Relaxed structures from a DFT study of an O vacancy near the interface of amorphous Al2O3 on amorphous SiO2

They can include metastable forms and reference structures, such as a clean host or a free molecule. Learned potentials proposed many of the starting structures, and made any amorphous part.

A periodic cell (Al104O295Si70, charge +2), relaxed in HSE06:
469
Lattice="11 11 0 -11 11 0 0 0 24.3453" pbc="T T T"
Al 2.431 8.409 0.048
Al 5.465 11.864 0.034
Al 2.438 3.035 0.119
Si -3.952 7.273 0.108
Al -5.809 11.976 0.092
Al 2.785 13.606 0.129
O 2.984 6.426 0.235
O -6.929 8.639 0.223
Si -2.115 5.158 0.346
Al 6.078 14.78 0.262
Si -3.844 18.087 0.335
O 1.025 2.046 0.416
O 4.223 8.832 0.356
O 2.922 16.966 0.387
O -7.071 13.152 0.478
Si -1.939 15.89 0.485
O 2.338 10.316 0.573
Al -4.795 15.481 0.583
O -8.52 10.41 0.665
Al 0.883 11.284 0.699
Al -10.028 11.314 0.824
Al -0.528 2.848 0.881
O -3.333 4.272 1.026
O -3.005 8.312 1.042
O -4.935 6.485 1.094
Al -1.25 7.804 1.165
O 9.397 12.571 1.187
O -3.125 15.027 1.242
O 6.173 6.205 1.31
Al -1.145 18.576 1.264
O -2.908 19.078 1.263
O -1.525 6.074 1.599
Al 3.782 10.117 1.594
O 1.824 19.034 1.571
O 1.871 8.025 1.706
Al -6.931 9.713 1.744
O -5.952 11.211 1.711
O 5.067 11.327 1.714
O -1.282 16.818 1.672
O 2.63 3.822 1.769
O 2.819 14.176 1.779
O 5.514 14.766 1.927
Al 2.399 6.337 1.958
Al 2.392 17.411 1.954
Al -6.909 13.928 2.132
O -5.39 14.736 2.06
O -0.128 3.616 2.406
O 0.048 14.473 2.429
O -0.575 8.623 2.538
Al -3.783 9.058 2.537
O -10.395 10.858 2.522
O 0.655 10.954 2.459
O -5.498 8.597 2.55
Al 8.523 12.195 2.584
O -0.485 19.456 2.571
Al -5.594 6.77 2.692
O -3.647 10.773 2.65
O 7.48 10.762 2.684
Al 7.412 9.003 2.792
Al 1.229 20.178 2.843
Al -3.843 4.083 2.863
O 1.136 5.606 2.939
Al 5.475 6.616 2.949
O 5.845 8.299 2.921
Al 1.222 9.224 2.852
Al 4.186 14.278 2.862
Al -0.733 5.234 2.971
O 7.148 13.217 3.116
Al 1.61 14.555 3.111
Al -3.829 14.886 3.13
Al -0.646 15.9 3.113
O 3.714 17.539 3.137
Al 1.459 3.756 3.194
O 3.704 6.367 3.209
O -7.977 9.813 3.174
O 3.054 9.909 3.176
Al -5.304 11.902 3.233
O 1.472 16.474 3.164
Al 5.947 11.836 3.256
O -2.283 4.437 3.632
O -6.755 12.993 3.604
O -3.982 13.096 3.613
O -4.791 5.519 3.749
O -2.94 8.221 3.795
Al -2.814 11.744 3.761
Al 0.307 0.848 3.944
O 1.554 2.058 3.91
Al 0.4 11.929 3.894
O -1.277 12.469 3.897
O 4.558 12.911 3.869
O -2.197 15.154 3.853
O 9.598 12.318 3.982
O -4.636 16.415 3.97
O 1.722 13.023 4.106
O -2.597 19.382 4.082
Al -0.918 8.082 4.23
O 3.158 14.968 4.163
O -0.921 6.347 4.34
O -0.859 17.213 4.265
Al -0.809 18.951 4.318
O 2.668 4.104 4.47
O 0.9 8.541 4.49
O 0.966 19.527 4.482
O 5.591 10.701 4.63
Al 2.916 16.735 4.614
Al 3.891 10.215 4.689
Al -7.281 10.337 4.677
O -5.605 10.886 4.678
Al 3.023 5.763 4.827
Al -7.956 13.386 5.008
Al 3.246 13.191 5.116
Al -1.898 5.126 5.322
O -2.983 10.925 5.343
Al -1.508 13.648 5.252
O -0.086 14.635 5.338
Al -1.644 2.356 5.401
O -0.271 3.448 5.397
O 0.298 10.908 5.378
Al -1.826 16.235 5.428
Al -3.241 7.96 5.5
O -10.766 10.858 5.459
Al -4.929 5.823 5.586
O 3.528 8.734 5.598
O -7.473 8.872 5.628
O -8.105 11.581 5.605
O 3.056 11.432 5.683
O 4.268 16.662 5.741
O -5.003 7.67 5.85
Al 7.869 8.203 5.784
O -1.601 8.773 5.818
Al -4.777 16.896 5.779
O 4.401 5.684 5.85
O -3.151 6.243 5.864
Al 1.83 8.316 5.942
O -2.715 3.599 6.018
O -3.014 17.396 5.983
Al 1.854 19.328 5.954
O 6.082 7.699 6.127
O 7.965 10.014 6.11
Al -4.562 11.207 6.145
O 1.948 17.586 6.064
O 1.958 6.584 6.166
Al -1.373 10.656 6.21
Al 6.481 10.976 6.205
O -2.567 14.712 6.206
O -1.156 19.338 6.175
Al 9.679 10.403 6.432
Al -9.462 11.141 6.623
Al 1.58 11.121 6.59
O -1.296 12.465 6.579
O 6.496 12.616 6.571
O 9.501 12.22 6.715
O -7.531 13.984 6.702
O 3.466 13.976 6.696
O -0.821 5.499 6.778
Al -6.188 8.57 6.765
O -0.674 16.582 6.777
Al 4.705 8.466 6.885
O -4.592 12.723 6.862
O 5.995 15.551 6.924
Al -0.04 14.998 7.046
Al -0.099 3.933 7.051
O -4.999 9.84 7.142
Al 7.013 14.134 7.105
O -4.894 15.607 7.068
O 5.569 9.948 7.238
Al -3.861 14.202 7.24
Al 4.252 15.586 7.239
Al 4.349 4.526 7.304
O -9.324 9.503 7.354
O 1.629 9.476 7.352
O 1.223 1.47 7.703
O 1.469 4.229 7.709
O 1.287 12.447 7.69
O 1.545 15.266 7.682
Al -1.153 17.991 7.665
Al 1.818 16.988 7.789
Al 1.847 5.921 7.894
Al -1.204 6.617 8.012
O -1.084 10.583 7.99
O 10.096 10.479 8.176
Al -0.522 1.296 8.332
Al 2.476 2.815 8.26
Al -0.495 12.373 8.259
Al 2.478 13.824 8.267
O 3.513 16.934 8.31
O -0.95 3.081 8.38
O 3.542 5.847 8.352
O -6.914 8.884 8.377
O -0.839 14.164 8.405
O -2.207 8.009 8.512
O 3.969 8.723 8.508
O 0.496 18.027 8.472
O -2.264 19.15 8.511
O 0.452 6.863 8.585
O -2.246 16.739 8.777
O -2.386 5.586 8.89
Al -5.23 9.591 8.946
O 7.256 14.254 8.913
Al -8.509 9.395 8.979
Al 2.418 9.375 9.015
Al 5.675 9.597 8.987
O -3.598 14.347 9.021
O -6.734 14.607 8.997
O 4.184 14.663 8.963
Al -2.037 9.666 9.138
Al 8.887 9.739 9.215
O 7.277 10.408 9.286
Al -2.12 3.897 9.423
Al -3.327 6.976 9.449
O -3.642 10.308 9.361
Al -1.986 15.096 9.379
Al -3.253 18.015 9.416
O -4.82 7.891 9.602
O 6.215 7.915 9.619
O -5.9 11.088 9.676
O 5.015 11.1 9.712
Al 5.758 14.649 9.821
O -8.533 10.868 9.933
O 1.916 13.726 9.949
Al -5.151 14.643 9.864
O 1.93 2.705 9.953
O 2.41 10.841 9.98
O -0.159 12.022 10.091
Al 3.68 16.348 10.107
O -0.163 1.009 10.167
Al 3.739 5.307 10.153
O 1.801 5.415 10.211
O 1.75 16.457 10.19
Al 0.712 17.903 10.246
O 1.914 8.195 10.307
O 1.955 19.221 10.265
Al 0.739 6.835 10.379
O -5.374 16.283 10.416
O 5.603 16.297 10.368
Al -4.307 11.605 10.506
Al 6.637 11.658 10.479
O -1.367 9.832 10.71
O 9.456 9.888 10.826
Al -9.418 12.209 10.816
Al 1.563 12.231 10.805
O 8.286 12.268 10.811
O -1.231 4.095 10.907
O -2.686 12.171 10.887
O -1.183 15.162 10.92
O 4.023 6.858 11.127
Al -6.945 10.834 11.085
Al 4.009 10.821 11.127
Si -1.315 11.375 11.12
O -5.064 13.39 11.119
O 5.88 13.414 11.094
O -3.207 17.748 11.142
O 3.999 17.86 11.123
O -3.253 6.768 11.171
Al -5.17 6.961 11.245
Al 5.873 6.965 11.224
O -0.703 7.21 11.195
Si 9.618 11.434 11.172
O -0.661 18.263 11.179
Al 1.549 3.913 11.303
Al 1.503 14.957 11.289
Si 2.956 7.971 11.617
Si 2.945 18.992 11.61
O 3.348 4.117 11.701
O 3.316 15.152 11.68
O -7.285 9.324 11.849
O 3.691 9.313 11.9
O -5.191 10.917 11.931
O 5.808 10.932 11.923
O -7.927 11.944 12.07
O 3.055 11.95 12.101
Si -1.925 18.07 12.143
O 0.931 2.325 12.203
O -3.416 3.973 12.198
Si -1.965 7.06 12.171
O 0.925 13.348 12.181
O -3.388 14.967 12.243
Si -1.836 4.267 12.399
Si -1.808 15.279 12.408
O 0.906 4.919 12.609
O -0.79 11.573 12.637
Si -4.544 13.948 12.609
Si 6.418 13.971 12.581
O 0.912 15.942 12.635
O 1.968 7.325 12.703
O 10.108 11.635 12.692
O 1.982 18.382 12.732
O -5.009 7.76 12.801
O 6.032 7.787 12.767
O -1.761 5.729 13.054
O -1.725 16.748 13.05
O -2.393 19.248 13.136
O -2.434 8.229 13.174
Si -0.245 1.987 13.311
Si 3.732 4.009 13.294
Si -0.233 12.955 13.285
O 5.308 14.882 13.321
Si 3.702 15.043 13.273
O -1.28 3.19 13.43
O -1.268 14.158 13.409
O -5.665 14.851 13.351
Si -4.904 11.238 13.493
Si 6.109 11.258 13.48
O -4.127 12.672 13.513
O 6.87 12.703 13.477
Si 1.653 5.955 13.559
Si 1.65 17 13.562
Si -7.759 12.09 13.704
Si 3.253 12.118 13.728
Si -3.941 8.403 13.809
Si 7.106 8.43 13.767
O 3.086 5.3 14.037
O -7.875 13.675 14.003
O 3.118 13.706 14.002
O 3.086 16.338 14.033
O -4.108 10.008 14.114
O 6.923 10.034 14.087
O -6.342 11.49 14.177
O 4.681 11.524 14.18
O -8.854 11.215 14.489
O 2.199 11.241 14.566
O 0.119 1.693 14.843
O 0.703 6.421 14.754
O 0.114 12.648 14.824
O 0.707 17.461 14.772
O 7.044 7.742 15.225
O -4.029 7.724 15.273
Si -9.94 11.645 15.612
Si 1.048 11.623 15.633
Si 0.045 6.51 16.205
O 0.302 10.328 16.194
Si -0.031 17.567 16.182
O 0.288 21.378 16.2
O -1.131 5.42 16.445
O -1.199 16.459 16.4
O -0.69 19.026 16.436
O -0.601 7.969 16.482
Si 6.876 7.871 16.811
O -9.218 12.397 16.818
Si -4.134 7.831 16.87
O 1.676 12.365 16.906
O 5.398 7.382 17.229
O 1.235 6.277 17.255
Si -0.26 9.307 17.308
O -3.876 9.405 17.313
O 7.144 9.437 17.261
O 1.097 17.341 17.307
Si -0.31 20.348 17.285
O -5.575 7.271 17.351
O -3.16 6.729 17.529
O -3.241 17.705 17.508
O -2.77 12.161 17.6
O 8.176 12.214 17.621
Si -2.115 5.531 17.734
O 1.578 14.802 17.732
Si -2.186 16.515 17.686
O 1.833 3.787 17.797
O -2.789 4.041 17.933
O -2.794 14.992 17.893
O -7.75 8.331 18.031
O 3.265 8.44 18.006
O -1.514 9.949 18.082
O 9.462 10.01 18.085
Si -2.993 10.562 18.075
Si 7.973 10.609 18.061
Si 1.897 2.236 18.163
Si 1.753 13.287 18.19
Si 1.949 5.306 18.303
Si 4.279 7.216 18.341
Si 1.801 16.297 18.282
O 3.37 16.679 18.276
O 3.491 5.793 18.353
Si -6.78 7.072 18.367
O 0.751 8.963 18.515
Si -2.996 13.508 18.528
O 0.707 19.931 18.455
Si 8.038 13.559 18.583
O -7.681 12.885 18.845
O 3.181 13.082 18.922
O -1.213 6.086 18.969
O -1.321 17.05 18.956
Si -8.828 8.913 19.074
Si 2.237 9.039 19.084
O -4.494 13.255 19.118
O 0.772 1.752 19.25
O 0.634 12.837 19.326
O 6.56 13.329 19.253
O 2.544 10.586 19.369
O -8.466 10.417 19.457
O -3.689 10.775 19.539
O 7.21 10.773 19.5
O 1.183 5.381 19.735
O 1.058 16.32 19.747
O -1.899 2.516 19.833
O -6.322 7.098 19.941
O 4.842 7.378 19.873
O -1.988 13.482 19.861
Si -7.69 11.718 19.962
Si 3.272 11.867 19.985
Si -4.699 11.937 20.064
Si 6.325 11.979 20.131
O -6.169 11.319 20.178
Si -0.277 5.856 20.266
O 4.788 11.54 20.272
Si -0.404 16.834 20.253
O 2.46 8.175 20.436
O 2.267 18.921 20.361
Si 0.815 1.426 20.849
Si 0.737 12.444 20.888
O -1.154 4.794 21.093
Si -7.399 7.397 21.119
Si 3.831 7.631 21.118
O -1.288 15.762 21.097
Si -1.378 3.237 21.196
O -8.594 12.263 21.226
Si -1.561 14.221 21.217
O -0.011 0.135 21.341
O -0.031 7.017 21.329
O 2.305 12.298 21.262
O -0.191 17.977 21.335
O -0.201 11.293 21.451
O 0.06 2.625 21.626
O -4.446 12.436 21.553
O 6.694 12.279 21.652
O 0.034 13.743 21.745
O 3.628 6.317 22.026
O -6.829 8.639 21.98
O 4.433 8.796 22.08
O 3.355 17.11 22.089
O -1.117 9.08 22.22
O -2.512 3.034 22.343
O -1.19 20.1 22.275
O -2.522 13.878 22.45
Si 0.007 7.964 22.624
Si 10.147 10.627 22.641
Si -0.117 18.93 22.631
Si -1.064 10.604 22.672
O -2.517 11.288 22.824
Si -3.465 12.586 22.788
Si 7.748 12.678 22.767
O 8.799 11.488 22.907
O 1.414 19.372 22.921
O 1.508 8.462 22.954
O 2.521 4.208 23.246
O -4.645 8.195 23.348
Si -5.996 9.075 23.263
Si 3.569 5.418 23.368
Si 5.272 9.022 23.423
O -5.797 10.641 23.36
Al 0.533 14.311 23.428
O 2.238 14.95 23.351
Si 3.407 16.196 23.419
O 6.387 7.858 23.536
O 5.936 10.442 23.57
O 4.844 15.486 23.61
O -5.974 15.8 23.729
O -2.946 6.201 23.752
O -0.488 7.4 24.049
O 4.112 12.758 23.973
O -0.796 15.192 23.995
O -2.967 16.891 23.991
O -0.603 18.299 24.028
O -0.023 21.579 24.006
O -0.41 10.684 24.128
O -4.354 12.898 24.097
O 6.761 13.095 24.072
O -0.969 4.19 24.203
Al -8.743 8.781 24.334
O 1.151 12.91 24.339

A periodic cell (Al104O295Si70, charge +1, net moment 1 μB), relaxed in HSE06:
469
Lattice="11 11 0 -11 11 0 0 0 24.3453" pbc="T T T"
Al 2.423 8.329 0.047
Al 2.502 2.891 0.147
Al -5.628 11.994 0.14
Al 5.363 11.98 0.135
Al 2.362 19.426 0.055
O 2.857 6.334 0.198
Si 7.12 7.403 0.25
Al 2.516 13.893 0.152
O 2.865 17.322 0.227
Si -3.888 7.404 0.268
O 1.047 1.941 0.383
Si -2.126 5.135 0.426
O -6.833 8.706 0.364
O 4.22 8.656 0.365
O 1.033 12.925 0.388
Si -2.146 16.125 0.414
O 4.075 13.136 0.512
O -6.901 13.169 0.517
O 2.44 10.25 0.59
O -8.639 10.293 0.612
Al -5.034 15.825 0.598
Al 5.973 15.81 0.6
Al -10.151 11.208 0.776
Al 0.979 11.161 0.751
Al -0.43 13.823 0.844
Al -0.487 2.793 0.858
O -3.387 15.324 1.145
O -3.378 4.341 1.153
O -4.955 6.536 1.19
O 6.06 6.539 1.185
O 9.465 12.503 1.203
Al -1.155 18.735 1.23
Al -1.161 7.729 1.251
O -2.914 8.292 1.262
O 8.087 8.28 1.254
Al 3.885 9.947 1.635
Al -7.183 10.012 1.615
O -1.459 16.994 1.625
O -1.47 6.013 1.659
O 1.882 7.978 1.705
O -5.866 11.186 1.743
O 5.142 11.181 1.746
O 1.849 18.993 1.703
O 2.624 3.694 1.768
O 2.617 14.634 1.789
Al 2.374 6.289 1.949
Al 2.364 17.317 1.948
O -5.584 15.114 2.094
O 5.414 15.095 2.089
Al 4.168 13.918 2.192
Al -6.847 13.955 2.195
O -0.089 3.53 2.409
O -0.123 14.468 2.413
O -10.391 10.843 2.524
O 0.629 10.857 2.486
O -0.474 8.518 2.602
Al -2.532 12.3 2.621
Al 8.509 12.256 2.58
O -0.492 19.498 2.604
O -3.482 10.845 2.736
Al -3.592 9.086 2.832
Al 7.402 9.087 2.833
O 7.495 10.827 2.789
Al -5.585 6.77 2.932
Al 5.416 6.786 2.921
O 5.775 8.479 2.917
Al 1.267 9.161 2.884
O 1.14 16.478 2.882
Al 1.246 20.175 2.892
Al -3.883 4.102 3.007
Al -0.696 5.123 3.005
O 1.177 5.519 2.959
O -5.197 8.455 2.955
Al -3.902 15.136 3.012
Al -0.707 16.119 2.992
O -3.938 13.277 3.101
O 7.081 13.26 3.096
Al 1.504 3.673 3.209
O 3.679 6.423 3.189
O -7.935 9.861 3.188
O 3.066 9.86 3.187
Al 1.508 14.667 3.22
O 3.659 17.428 3.207
Al -5.115 11.864 3.265
Al 5.93 11.851 3.27
O -6.592 12.985 3.633
O 4.414 12.978 3.648
O -2.256 4.37 3.699
O -2.262 15.364 3.677
Al 0.316 0.862 3.932
O 1.649 1.988 3.906
O -4.647 5.605 3.929
Al 0.357 11.841 3.929
O -1.363 12.371 3.918
O 1.657 12.988 3.913
O -4.642 16.626 3.922
O 9.6 12.351 3.979
O -2.609 8.402 4.088
O 8.369 8.37 4.087
O -0.847 6.261 4.322
Al -0.804 7.986 4.34
O -0.847 17.245 4.313
Al -0.818 18.976 4.339
O 2.77 4.057 4.427
O 2.745 15.072 4.448
O 0.982 8.532 4.522
O 0.972 19.52 4.524
Al -7.14 10.266 4.697
Al 3.862 10.278 4.698
O -5.45 10.819 4.67
O 5.546 10.821 4.685
Al 3.025 5.742 4.794
Al 3.044 16.747 4.822
Al -7.855 13.329 5.001
Al 3.163 13.335 5.006
Al -1.587 2.385 5.407
O -0.134 3.35 5.392
Al -1.868 5.184 5.355
O 0.255 10.874 5.443
Al -1.574 13.384 5.396
O -0.134 14.361 5.373
Al -1.874 16.183 5.353
O -10.749 10.879 5.456
O -7.443 8.787 5.627
O 3.559 8.797 5.629
O -8.008 11.521 5.601
O 2.988 11.526 5.603
O 4.407 5.7 5.819
Al -4.77 5.934 5.766
Al -3.111 8.212 5.802
Al 7.889 8.208 5.808
O 4.422 16.7 5.838
Al -4.786 16.94 5.763
O -2.998 6.39 6.001
Al 1.875 8.314 5.985
O -2.624 14.636 6.047
O -3.011 17.378 5.995
Al 1.868 19.312 5.987
O -2.617 3.648 6.073
O 1.998 6.576 6.139
O -3.027 10.039 6.099
O 7.979 10.036 6.102
O -4.893 7.727 6.16
O 6.102 7.728 6.159
O -1.164 8.354 6.178
Al -4.497 11.022 6.227
Al 6.509 11.025 6.23
O 2.004 17.575 6.151
O -1.173 19.327 6.176
Al -1.306 10.409 6.436
Al 9.691 10.439 6.437
Al -9.407 11.139 6.593
Al 1.594 11.137 6.593
O -4.428 12.664 6.573
O 6.575 12.664 6.594
O -0.702 5.486 6.73
O -1.477 12.227 6.693
O 9.513 12.243 6.729
O -7.473 13.952 6.684
O 3.539 13.956 6.69
O -0.711 16.482 6.726
Al -6.269 8.512 6.902
Al 4.732 8.521 6.903
Al -0.017 3.932 7.02
Al -0.011 14.936 7.009
O -4.901 15.581 7.002
O 6.112 15.585 7.019
Al -3.889 14.161 7.145
Al 7.12 14.16 7.16
Al 4.34 4.54 7.269
O -5.406 9.992 7.258
O 5.603 9.992 7.264
Al 4.356 15.54 7.284
O -9.31 9.506 7.357
O 1.685 9.507 7.357
Al -1.183 6.904 7.633
Al -1.181 17.909 7.625
O 1.272 1.453 7.695
O 1.554 4.227 7.673
O 1.267 12.456 7.686
O 1.555 15.225 7.669
Al 1.845 5.934 7.877
Al 1.852 16.931 7.894
Al 2.519 2.803 8.248
O -0.895 10.492 8.174
O 10.112 10.486 8.175
Al 2.524 13.803 8.245
Al -0.486 1.316 8.329
O 3.558 5.867 8.332
Al -0.488 12.314 8.319
O -0.878 14.107 8.343
O 3.566 16.865 8.339
O -0.867 3.113 8.367
O 0.463 6.966 8.465
O -2.244 8.123 8.508
O -7.003 8.746 8.527
O 3.994 8.751 8.525
O 0.461 17.963 8.463
O -2.246 19.122 8.507
O -2.289 16.702 8.743
O -2.282 5.705 8.753
O -3.639 14.297 8.941
Al -8.566 9.385 9.023
Al 2.431 9.383 9.024
Al -5.297 9.607 9.005
Al 5.706 9.609 9.008
O 7.368 14.299 8.957
O -6.738 14.608 8.966
O 4.269 14.607 8.975
Al -2.075 9.715 9.221
Al 8.928 9.714 9.219
Al -2.015 4.052 9.338
O -3.687 10.39 9.318
O 7.316 10.389 9.325
Al -2.02 15.051 9.324
Al -3.255 7.005 9.415
Al -3.258 18.004 9.408
O -4.779 7.918 9.621
O 6.217 7.916 9.616
O -5.949 11.113 9.718
O 5.052 11.115 9.721
Al -5.163 14.649 9.83
Al 5.843 14.649 9.841
O 1.935 2.722 9.935
O 1.935 13.721 9.929
O -8.575 10.86 9.969
O 2.424 10.862 9.965
Al 3.727 5.332 10.124
O 1.759 5.451 10.139
Al 3.735 16.331 10.13
O 1.761 16.452 10.126
O -0.167 1.034 10.164
Al 0.68 6.877 10.247
O -0.167 12.038 10.158
Al 0.679 17.879 10.245
O 1.898 8.206 10.307
O 1.9 19.204 10.304
O -5.38 16.29 10.383
O 5.625 16.291 10.393
Al -4.337 11.643 10.516
Al 6.664 11.642 10.521
O -1.474 9.873 10.821
O 9.526 9.87 10.821
Al -9.423 12.238 10.816
Al 1.577 12.238 10.812
O -1.23 4.158 10.886
O -2.709 12.221 10.904
O 8.291 12.219 10.913
O -1.228 15.155 10.87
O -3.219 6.749 11.142
O 4.005 6.861 11.118
Al -6.978 10.83 11.113
Al 4.022 10.83 11.114
O -5.081 13.407 11.099
O 5.92 13.408 11.11
O -3.222 17.748 11.135
O 4.007 17.861 11.122
Al -5.137 6.97 11.225
Al 5.86 6.969 11.218
O -0.684 7.256 11.18
Si -1.348 11.419 11.186
Si 9.651 11.414 11.19
O -0.686 18.257 11.174
Al 1.525 3.957 11.264
Al 1.524 14.958 11.254
Si 2.937 7.976 11.618
Si 2.938 18.977 11.617
O 3.325 4.156 11.672
O 3.322 15.156 11.671
O -7.302 9.316 11.861
O 3.696 9.316 11.861
O -5.197 10.925 11.942
O 5.8 10.926 11.946
Si -1.944 7.074 12.149
O -7.927 11.968 12.076
O 3.067 11.964 12.076
Si -1.947 18.075 12.142
O 0.94 2.37 12.184
O -3.411 3.982 12.242
O 0.941 13.376 12.176
O -3.409 14.981 12.22
Si -1.83 4.288 12.384
Si -1.829 15.289 12.368
O 0.912 4.97 12.576
Si -4.564 13.965 12.594
Si 6.433 13.964 12.606
O 0.906 15.977 12.557
O -0.807 11.627 12.692
O 10.19 11.62 12.697
O 2.002 7.38 12.769
O -4.982 7.769 12.784
O 6.016 7.767 12.777
O 2.001 18.382 12.766
O -1.738 5.749 13.042
O -1.741 16.748 13.03
O -2.42 19.244 13.144
O -2.417 8.244 13.151
Si -0.217 2.005 13.301
Si 3.708 4.031 13.269
Si -0.215 13.013 13.295
O -5.688 14.873 13.319
O 5.304 14.872 13.325
Si 3.701 15.027 13.27
O -1.266 3.195 13.396
O -1.268 14.199 13.385
Si 6.089 11.248 13.505
Si -4.905 11.25 13.501
O -4.144 12.696 13.505
O 6.849 12.694 13.517
Si 1.636 16.986 13.548
Si 1.644 5.986 13.558
Si -7.756 12.108 13.707
Si 3.237 12.103 13.708
Si -3.917 8.415 13.795
Si 7.081 8.413 13.789
O 3.071 5.31 14.032
O -7.88 13.694 13.991
O 3.113 13.69 13.991
O 3.058 16.305 14.03
O -4.099 10.021 14.111
O 6.895 10.016 14.112
O -6.342 11.505 14.188
O 4.651 11.5 14.19
O -8.856 11.22 14.469
O 2.137 11.217 14.471
O 0.667 17.402 14.748
O 0.148 1.733 14.839
O 0.683 6.404 14.764
O 0.156 12.75 14.833
O 7.022 7.726 15.249
O -3.981 7.733 15.258
Si -9.939 11.646 15.595
Si 1.047 11.644 15.589
O 0.221 10.388 16.123
Si -0.016 6.535 16.195
Si -0.023 17.529 16.182
O 0.265 21.382 16.151
O -1.194 5.449 16.444
O -0.653 8.007 16.423
O -1.208 16.448 16.428
O -0.652 19.004 16.414
Si 6.858 7.851 16.842
O 1.787 12.318 16.831
O -9.191 12.36 16.808
Si -4.144 7.844 16.851
Si -0.317 9.355 17.24
Si -0.308 20.344 17.245
O 1.137 6.311 17.29
O -5.604 7.288 17.264
O 5.391 7.311 17.253
O -3.921 9.42 17.305
O 7.094 9.425 17.286
O 1.136 17.286 17.266
O -3.201 6.737 17.555
O -2.87 12.19 17.583
O 8.155 12.196 17.592
O -3.213 17.733 17.551
O 1.696 3.777 17.707
Si -2.164 5.526 17.747
O 1.69 14.752 17.68
Si -2.172 16.524 17.735
O -2.816 4.023 17.93
O -7.792 8.324 17.943
O -2.823 15.019 17.927
O 3.217 8.367 17.95
O -1.563 9.989 18.03
O 9.446 9.986 18.025
Si 1.856 2.245 18.13
Si -3.046 10.592 18.059
Si 7.965 10.595 18.053
Si 1.852 13.229 18.134
Si 1.853 16.25 18.246
Si 1.853 5.274 18.272
O 3.409 5.722 18.286
Si -6.787 7.106 18.309
Si 4.214 7.137 18.306
O 3.411 16.689 18.272
O 0.718 9.018 18.419
O 0.709 19.971 18.431
Si -3.009 13.527 18.559
Si 8.01 13.533 18.57
O -7.709 13.012 18.845
O 3.29 13.01 18.842
O -1.272 6.053 19
Si -8.806 8.993 18.997
Si 2.195 9.017 19.008
O -1.269 17.052 18.981
O 0.744 1.723 19.211
O -8.407 10.516 19.245
O 0.744 12.734 19.236
O -4.486 13.294 19.22
O 6.53 13.294 19.221
O 2.591 10.529 19.316
O -3.715 10.78 19.539
O 7.281 10.77 19.524
O 1.112 5.29 19.723
O 1.11 16.259 19.696
O -1.941 2.461 19.828
O -1.956 13.438 19.816
O -6.298 7.24 19.866
O 4.713 7.268 19.862
Si -7.688 11.785 19.899
Si 3.328 11.81 19.927
Si -4.689 11.948 20.118
Si 6.338 11.951 20.126
O -6.183 11.386 20.176
O 4.831 11.415 20.204
Si -0.341 5.76 20.289
Si -0.336 16.746 20.264
O 2.324 8.118 20.355
O 2.332 19.126 20.361
Si 0.798 1.389 20.811
Si 0.813 12.403 20.833
O -1.245 4.708 21.103
Si -7.35 7.512 21.074
Si 3.65 7.514 21.061
O -1.255 15.697 21.07
Si -1.421 3.138 21.217
O -8.613 12.224 21.18
O 2.404 12.285 21.203
Si -1.448 14.134 21.194
O -0.012 0.09 21.299
O 0.058 11.076 21.35
O -0.058 6.884 21.386
O -0.033 17.841 21.378
O 0.061 2.59 21.59
O -4.436 12.321 21.649
O 6.631 12.309 21.644
O 0.016 13.567 21.616
O 3.345 6.191 21.927
O 3.348 17.193 21.947
O -6.703 8.615 22.064
O 4.281 8.605 22.073
O -1.098 19.971 22.141
O -1.094 9.008 22.231
O -2.457 2.842 22.416
O -2.515 13.874 22.383
Si 10.111 10.509 22.545
Si -0.009 7.874 22.643
Si -0.878 10.552 22.572
Si -0.012 18.863 22.612
O 8.692 11.243 22.732
O -2.3 11.294 22.671
Si -3.319 12.527 22.764
Si 7.712 12.512 22.804
O 1.495 19.34 22.941
O 1.489 8.382 22.966
O 2.484 4.053 23.258
Si 3.411 5.353 23.299
Si 5.06 9.126 23.349
O 2.455 15.063 23.279
Si 3.404 16.359 23.324
Si -5.96 9.142 23.36
O -5.881 10.714 23.39
O 5.124 10.694 23.386
O 6.477 8.349 23.5
O -4.545 8.366 23.539
O -6.06 15.91 23.61
O 4.928 15.887 23.622
O -3.016 6.22 23.899
O -3.028 17.197 23.881
O -0.543 18.328 24.046
O -0.169 21.497 23.973
O -0.517 7.333 24.078
O -0.263 10.664 24.058
O -1.025 4.148 24.24
O -4.057 12.674 24.199
O 6.878 12.721 24.169
O -1.074 15.088 24.225
